Relaxed surfaces of Y2IrGe (P21/m)

Miller indices refer to the conventional cell with roughly a = 5.8 Å, b = 4.2 Å, c = 8.0 Å, beta = 110.6°. A slab's termination, or an adsorbate's site, needn't be the most stable one. Unless it was free, the lattice is the bulk crystal's, which may come from another functional.

A (10-1) slab (4 Ge, 4 Ir and 8 Y atoms), relaxed in r2SCAN:
16
Lattice="4.1131 0 0 0 8.0652 0 0 0 23.7882" pbc="T T F"
Y 3.085 2.79 7.734
Y 3.085 7.16 7.766
Ge 1.028 4.983 8.184
Ir 1.028 0.949 8.554
Ir 3.085 4.992 9.904
Ge 3.085 0.972 10.136
Y 1.028 3.153 10.637
Y 1.028 6.843 10.73
Y 3.085 5.08 13.058
Y 3.085 0.705 13.151
Ge 1.028 2.886 13.653
Ir 1.028 6.931 13.884
Ir 3.085 2.909 15.234
Ge 3.085 6.94 15.604
Y 1.028 4.763 16.022
Y 1.028 1.068 16.055

A (10-1) slab with Ge4Y4 beyond the crystal's formula (10 Ge, 6 Ir and 16 Y atoms), relaxed in r2SCAN:
32
Lattice="8.0652 0 0 0 8.2263 0 0 0 23.7882" pbc="T T F"
Y 2.904 1.097 7.746
Y 7.056 1.095 7.77
Y 2.91 5.082 7.758
Y 7.06 5.076 7.776
Ge 4.986 7.194 8.146
Ge 4.984 3.092 8.176
Ge 0.947 7.196 8.523
Ir 0.963 3.089 8.582
Ir 4.984 1.035 9.91
Ir 4.952 5.138 9.954
Ge 0.938 0.996 10.077
Ge 0.968 5.174 10.095
Y 3.153 3.054 10.655
Y 6.822 3.098 10.719
Y 3.198 7.231 10.667
Y 6.776 7.188 10.725
Y 0.66 0.995 13.121
Y 5.148 1.038 13.063
Y 5.101 5.128 13.069
Y 0.705 5.172 13.133
Ge 2.89 3.052 13.693
Ge 2.92 7.23 13.711
Ir 6.972 3.089 13.834
Ir 6.939 7.191 13.878
Ir 2.895 5.137 15.206
Ge 2.911 1.03 15.265
Ge 6.938 1.032 15.642
Ge 6.939 5.134 15.612
Y 0.948 3.145 16.03
Y 4.864 3.15 16.012
Y 0.955 7.129 16.042
Y 4.867 7.131 16.018

A (10-1) slab with Ir2Y4 beyond the crystal's formula (10 Ge, 12 Ir and 24 Y atoms), relaxed in r2SCAN:
46
Lattice="4.1131 0 0 0 16.1303 0 0 0 29.194" pbc="T T F"
Y 3.085 2.808 7.742
Y 3.085 7.2 7.77
Y 3.085 10.845 7.816
Y 3.085 15.302 7.839
Ge 1.028 5.013 8.158
Ir 1.028 0.893 8.505
Ir 1.028 9.139 8.518
Ir 3.085 5 9.936
Ir 3.085 13.058 9.91
Ge 3.085 1.009 10.146
Ge 3.085 9.031 10.155
Y 1.028 3.18 10.656
Y 1.028 6.839 10.737
Y 1.028 11.232 10.66
Y 1.028 14.91 10.718
Y 3.085 0.709 13.135
Y 3.085 5.068 13.066
Y 3.085 13.123 13.063
Y 3.085 8.813 13.153
Ge 1.028 2.898 13.679
Ge 1.028 10.989 13.68
Ir 1.028 6.945 13.815
Ir 1.028 14.965 13.758
Ir 3.085 2.875 15.379
Ir 3.085 10.985 15.436
Ge 3.085 6.922 15.515
Ge 3.085 14.961 15.514
Y 1.028 1.007 16.041
Y 1.028 4.752 16.128
Y 1.028 9.111 16.059
Y 1.028 12.827 16.131
Y 3.085 2.981 18.457
Y 3.085 6.639 18.538
Y 3.085 11.04 18.475
Y 3.085 14.718 18.534
Ge 1.028 0.789 19.039
Ge 1.028 8.811 19.048
Ir 1.028 4.82 19.258
Ir 1.028 12.892 19.284
Ir 3.085 0.681 20.676
Ir 3.085 8.926 20.689
Ge 3.085 4.807 21.036
Y 1.028 2.62 21.424
Y 1.028 10.648 21.355
Y 1.028 15.106 21.378
Y 1.028 7.011 21.452

A (10-1) slab with Ge2Y4 beyond the crystal's formula (12 Ge, 10 Ir and 24 Y atoms), relaxed in r2SCAN:
46
Lattice="8.0652 0 0 0 8.2263 0 0 0 29.194" pbc="T T F"
Y 2.882 1.165 7.776
Y 7.027 1.17 7.809
Y 2.882 5.004 7.777
Y 7.026 5 7.811
Ge 4.955 7.197 8.136
Ge 4.952 3.085 8.235
Ir 0.934 3.085 8.413
Ir 4.956 1.039 9.942
Ir 4.957 5.128 9.949
Ge 0.946 0.995 10.022
Ge 0.944 5.172 10.023
Y 3.093 3.084 10.696
Y 3.138 7.197 10.655
Y 6.796 7.199 10.736
Y 6.852 3.082 10.771
Y 0.737 1.007 13.113
Y 5.053 1.033 13.077
Y 5.062 5.136 13.075
Y 0.732 5.163 13.114
Ge 2.878 3.084 13.694
Ge 2.904 7.198 13.681
Ir 6.951 3.078 13.804
Ir 6.936 7.204 13.794
Ir 2.883 1.022 15.4
Ir 2.869 5.148 15.39
Ge 6.916 1.028 15.513
Ge 6.942 5.142 15.5
Y 1.023 3.064 16.08
Y 4.758 3.09 16.119
Y 1.018 7.219 16.081
Y 4.767 7.193 16.117
Y 2.968 5.144 18.423
Y 3.024 1.027 18.458
Y 6.681 1.03 18.539
Y 6.727 5.142 18.498
Ge 0.81 3.055 19.171
Ir 4.862 3.098 19.245
Ge 0.809 7.232 19.172
Ir 4.864 7.187 19.252
Ir 0.821 5.142 20.781
Ge 4.868 5.141 20.959
Ge 4.865 1.029 21.058
Y 2.794 3.226 21.383
Y 6.938 3.222 21.417
Y 2.793 7.056 21.385
Y 6.938 7.061 21.418

A (10-1) slab with Ge4Y4 beyond the crystal's formula (6 Ge, 2 Ir and 8 Y atoms), relaxed in r2SCAN:
16
Lattice="4.1131 0 0 0 8.0652 0 0 0 23.7882" pbc="T T F"
Y 3.085 2.996 7.772
Y 3.085 6.926 7.799
Ge 1.028 4.962 8.167
Ge 1.028 0.936 8.354
Ir 3.085 4.969 9.973
Ge 3.085 0.956 10.052
Y 1.028 3.168 10.685
Y 1.028 6.79 10.731
Y 3.085 0.69 13.103
Y 3.085 5.133 13.057
Ge 1.028 2.902 13.737
Ir 1.028 6.955 13.815
Ge 3.085 2.922 15.434
Ge 3.085 6.961 15.621
Y 1.028 0.862 16.017
Y 1.028 4.998 15.989
